Relaxed structures: Immm Rb2PtS2(001) on P-3m1 La2O3(01-11)

4 cells of Rb2PtS2(001) on 4 of La2O3(01-11), with [100] along [1-213]; the film is strained by +4.9% and −1.5% in the plane and −0.9% along its normal. The learned potential PET-MAD placed the film on the substrate, for up to three pairs of terminations. DFT then relaxed up to 6 Å on each side of the interface, with the rest of the substrate held and the rest of the film rigid, and the same atoms of each slab alone.

The interface (56 La, 84 O, 20 Pt, 40 Rb and 40 S atoms), relaxed in r2SCAN+rVV10:
240
Lattice="-1.9621 6.9629 0 -13.7343 -6.9629 0 0 0 57.6" pbc="T T F"
O -11.774 -0.997 6.774
O -7.85 -0.997 6.774
O -3.926 -0.997 6.774
O -1.964 5.966 6.774
La -13.739 -2.127 7.359
La -9.815 -2.127 7.359
La -5.891 -2.127 7.359
La -3.929 4.836 7.359
O -11.767 -4.132 7.783
O -9.805 2.831 7.783
O -5.881 2.831 7.783
O -1.957 2.831 7.783
La -13.737 -5.916 7.918
La -11.775 1.047 7.918
La -7.85 1.047 7.918
La -3.926 1.047 7.918
O -13.735 -0.058 8.564
O -9.81 -0.058 8.564
O -5.886 -0.058 8.564
O -1.962 -0.058 8.564
O -13.733 -2.618 9.632
O -9.809 -2.618 9.632
O -5.885 -2.618 9.632
O -3.923 4.345 9.632
La -11.773 -3.781 10.254
La -7.849 -3.781 10.254
La -5.887 3.181 10.254
La -1.963 3.181 10.254
O -13.736 -5.657 10.463
O -11.774 1.306 10.463
O -7.85 1.306 10.463
O -3.925 1.306 10.463
La -13.734 -0.529 10.845
La -9.81 -0.529 10.845
La -5.886 -0.529 10.845
La -1.962 -0.529 10.845
O -11.771 -1.65 11.487
O -7.846 -1.65 11.487
O -3.922 -1.65 11.487
O -1.96 5.313 11.487
O -11.772 -4.31 12.581
O -9.81 2.653 12.581
O -5.886 2.653 12.581
O -1.962 2.653 12.581
La -13.734 -5.438 13.249
La -11.772 1.525 13.249
La -7.848 1.525 13.249
La -3.924 1.525 13.249
O -13.734 -0.328 13.51
O -9.81 -0.328 13.51
O -5.886 -0.328 13.51
O -1.962 -0.328 13.51
La -11.772 -2.182 13.771
La -7.848 -2.182 13.771
La -5.886 4.781 13.771
La -1.962 4.781 13.771
O -13.734 -3.31 14.439
O -9.81 -3.31 14.439
O -7.848 3.653 14.439
O -3.924 3.653 14.439
O -13.734 -5.969 15.547
O -11.772 0.994 15.547
O -7.848 0.994 15.547
O -3.924 0.994 15.547
La -13.734 -0.133 16.215
La -9.81 -0.133 16.215
La -5.886 -0.133 16.215
La -1.962 -0.133 16.215
O -11.772 -1.987 16.476
O -7.848 -1.987 16.476
O -3.924 -1.987 16.476
O -1.962 4.976 16.476
La -13.734 -3.841 16.737
La -9.81 -3.841 16.737
La -7.848 3.122 16.737
La -3.924 3.122 16.737
O -11.772 -4.968 17.405
O -9.81 1.995 17.405
O -5.886 1.995 17.405
O -1.962 1.995 17.405
O -13.734 -0.664 18.514
O -9.81 -0.664 18.514
O -5.886 -0.664 18.514
O -1.962 -0.664 18.514
La -11.772 -1.792 19.181
La -7.848 -1.792 19.181
La -3.924 -1.792 19.181
La -1.962 5.171 19.181
O -13.734 -3.646 19.442
O -9.81 -3.646 19.442
O -7.848 3.317 19.442
O -3.924 3.317 19.442
La -11.772 -5.5 19.703
La -9.81 1.463 19.703
La -5.886 1.463 19.703
La -1.962 1.463 19.703
O -13.734 -6.627 20.371
O -11.772 0.336 20.371
O -7.848 0.336 20.371
O -3.924 0.336 20.371
O -11.757 -2.37 21.472
O -7.873 -2.355 21.468
O -5.868 4.606 21.466
O -1.972 4.61 21.463
La -13.735 -3.499 22.115
La -7.848 3.489 22.109
La -9.814 -3.477 22.183
La -3.921 3.496 22.16
O -11.766 -5.336 22.5
O -9.822 1.63 22.511
O -1.977 1.627 22.493
O -5.868 1.675 22.495
La -11.754 -0.246 22.707
La -7.878 -0.238 22.709
La -3.902 -0.23 22.691
La -1.971 6.727 22.699
O -13.753 -1.404 23.292
O -5.903 -1.366 23.284
O -9.792 -1.391 23.438
O -3.897 5.589 23.417
O -13.76 -4.042 24.381
O -7.869 2.986 24.368
O -9.812 -4.017 24.467
O -3.881 2.995 24.451
La -5.879 1.877 25.035
La -11.77 -5.167 25.084
O -3.987 0.086 25.12
La -1.986 1.838 25.068
La -9.805 1.881 25.055
O -11.856 0.004 25.155
O -7.772 0.182 25.317
O -13.691 -6.872 25.366
La -13.673 -1.92 25.53
La -5.826 -1.84 25.532
La -3.94 5.016 25.725
La -9.883 -1.98 25.778
O -5.922 3.934 26.133
O -11.836 -3.127 26.189
O -7.812 -3.005 26.166
O -1.899 3.916 26.267
Rb -14.109 -4.538 28.191
Rb -7.781 0.687 28.182
Rb -15.335 -1.083 28.394
Rb -6.9 -2.956 28.616
S -9.698 -1.582 29.407
S -2.295 0.175 29.472
S -5.217 -0.619 29.621
Pt -10.634 -3.739 29.709
Pt -11.65 -0.267 29.719
Pt -4.235 1.514 29.744
S -10.649 1.838 29.671
Pt -5.215 4.987 29.734
S -11.626 -5.865 29.908
S -12.618 -2.407 29.859
S -3.249 3.649 29.895
S -6.188 2.839 30.005
Rb -14.352 -4.645 31.695
Rb -7.961 0.564 31.681
Rb -6.88 -2.879 31.819
Rb -15.238 -1.143 31.767
Rb -11.079 -2.014 32.719
Rb -3.722 -0.258 32.673
Rb -12.065 1.48 32.771
Rb -4.687 3.222 32.847
Pt -13.786 -6.356 34.682
S -12.787 -4.208 34.684
S -8.41 -3.281 34.683
Pt -14.767 -2.874 34.682
S -5.43 -2.468 34.684
Pt -7.409 -1.134 34.682
S -13.769 -0.727 34.684
S -9.391 0.2 34.683
S -6.411 1.014 34.684
S -2.033 1.941 34.683
Pt -8.39 2.348 34.682
S -3.014 5.423 34.683
Rb -11.092 -2.002 36.535
Rb -3.734 -0.261 36.535
Rb -12.073 1.48 36.535
Rb -4.715 3.221 36.535
Rb -14.28 -4.613 37.684
Rb -6.922 -2.872 37.684
Rb -15.261 -1.132 37.684
Rb -7.903 0.609 37.684
Pt -10.598 -3.745 39.535
S -12.579 -2.411 39.536
S -9.599 -1.597 39.537
S -5.222 -0.67 39.536
Pt -11.579 -0.263 39.535
S -2.241 0.143 39.537
S -13.56 1.071 39.536
Pt -4.221 1.477 39.535
S -10.58 1.884 39.537
S -6.203 2.812 39.536
S -3.222 3.625 39.537
Pt -5.202 4.959 39.535
Rb -14.28 -4.613 41.389
Rb -6.922 -2.872 41.389
Rb -15.261 -1.131 41.389
Rb -7.903 0.61 41.389
Rb -11.091 -2.002 42.537
Rb -3.734 -0.261 42.537
Rb -12.072 1.48 42.537
Rb -4.715 3.22 42.537
Pt -13.786 -6.356 44.389
S -12.787 -4.208 44.391
S -8.41 -3.281 44.39
Pt -14.767 -2.874 44.389
S -5.43 -2.468 44.391
Pt -7.409 -1.134 44.389
S -13.769 -0.727 44.391
S -9.391 0.2 44.39
S -6.411 1.014 44.391
S -2.033 1.941 44.39
Pt -8.39 2.348 44.389
S -3.014 5.423 44.39
Rb -11.093 -2 46.272
Rb -3.736 -0.259 46.272
Rb -12.074 1.482 46.272
Rb -4.717 3.223 46.272
Rb -14.288 -4.609 47.341
Rb -6.93 -2.868 47.341
Rb -15.269 -1.127 47.341
Rb -7.911 0.614 47.341
Pt -10.601 -3.738 49.292
S -12.58 -2.4 49.293
S -9.605 -1.593 49.299
S -5.222 -0.659 49.293
Pt -11.582 -0.257 49.292
S -2.247 0.148 49.299
S -13.561 1.081 49.293
Pt -4.224 1.484 49.292
S -10.586 1.888 49.299
S -6.203 2.822 49.293
S -3.228 3.629 49.299
Pt -5.206 4.965 49.292
Rb -14.278 -4.605 50.905
Rb -6.92 -2.864 50.905
Rb -15.259 -1.123 50.905
Rb -7.901 0.617 50.905

The strained slab of Immm Rb2PtS2(001) alone (20 Pt, 40 Rb and 40 S atoms), relaxed in r2SCAN+rVV10:
100
Lattice="-1.9621 6.9629 0 -13.7343 -6.9629 0 0 0 35.84" pbc="T T F"
Rb -14.268 -4.621 6.586
Rb -6.908 -2.88 6.585
Rb -15.251 -1.139 6.583
Rb -7.895 0.6 6.585
Pt -10.589 -3.753 8.14
Pt -11.57 -0.271 8.14
Pt -4.212 1.47 8.14
Pt -5.193 4.95 8.14
S -12.567 -2.414 8.155
S -9.592 -1.609 8.152
S -5.209 -0.673 8.155
S -2.235 0.131 8.152
S -13.548 1.067 8.153
S -10.574 1.873 8.151
S -6.19 2.807 8.152
S -3.215 3.613 8.15
Rb -14.264 -4.627 10.114
Rb -6.906 -2.887 10.114
Rb -15.243 -1.145 10.113
Rb -7.886 0.598 10.113
Rb -11.075 -2.013 11.149
Rb -3.718 -0.272 11.149
Rb -12.058 1.468 11.149
Rb -4.7 3.21 11.148
Pt -13.769 -6.367 13.059
S -12.771 -4.219 13.061
S -8.393 -3.292 13.06
Pt -14.75 -2.885 13.059
S -5.413 -2.479 13.061
Pt -7.393 -1.145 13.059
S -13.752 -0.738 13.061
S -9.374 0.19 13.06
S -6.394 1.003 13.061
S -2.017 1.93 13.06
Pt -8.374 2.337 13.059
S -2.998 5.412 13.06
Rb -11.075 -2.012 14.913
Rb -3.717 -0.272 14.913
Rb -12.056 1.469 14.913
Rb -4.698 3.21 14.913
Rb -14.263 -4.624 16.061
Rb -6.905 -2.883 16.061
Rb -15.244 -1.142 16.061
Rb -7.886 0.598 16.061
Pt -10.581 -3.756 17.913
S -12.563 -2.422 17.913
S -9.583 -1.608 17.915
S -5.205 -0.681 17.913
Pt -11.562 -0.274 17.913
S -2.225 0.132 17.915
S -13.544 1.06 17.913
Pt -4.204 1.466 17.913
S -10.564 1.873 17.915
S -6.186 2.801 17.913
S -3.206 3.614 17.915
Pt -5.185 4.948 17.913
Rb -14.263 -4.623 19.766
Rb -6.906 -2.883 19.766
Rb -15.244 -1.142 19.766
Rb -7.887 0.599 19.766
Rb -11.075 -2.013 20.915
Rb -3.717 -0.272 20.915
Rb -12.056 1.469 20.915
Rb -4.698 3.209 20.915
Pt -13.769 -6.367 22.766
S -12.771 -4.219 22.768
S -8.393 -3.292 22.767
Pt -14.75 -2.885 22.766
S -5.413 -2.479 22.768
Pt -7.393 -1.145 22.766
S -13.752 -0.738 22.768
S -9.374 0.19 22.767
S -6.394 1.003 22.768
S -2.017 1.93 22.767
Pt -8.374 2.337 22.766
S -2.998 5.412 22.767
Rb -11.077 -2.011 24.649
Rb -3.719 -0.27 24.649
Rb -12.058 1.471 24.649
Rb -4.7 3.212 24.649
Rb -14.271 -4.62 25.718
Rb -6.914 -2.879 25.718
Rb -15.252 -1.138 25.718
Rb -7.895 0.603 25.718
Pt -10.585 -3.749 27.669
S -12.563 -2.411 27.671
S -9.588 -1.604 27.676
S -5.206 -0.67 27.671
Pt -11.566 -0.268 27.669
S -2.231 0.137 27.676
S -13.544 1.07 27.671
Pt -4.208 1.473 27.669
S -10.569 1.877 27.676
S -6.187 2.811 27.671
S -3.212 3.618 27.676
Pt -5.189 4.954 27.669
Rb -14.261 -4.616 29.282
Rb -6.904 -2.875 29.282
Rb -15.242 -1.134 29.282
Rb -7.885 0.607 29.282
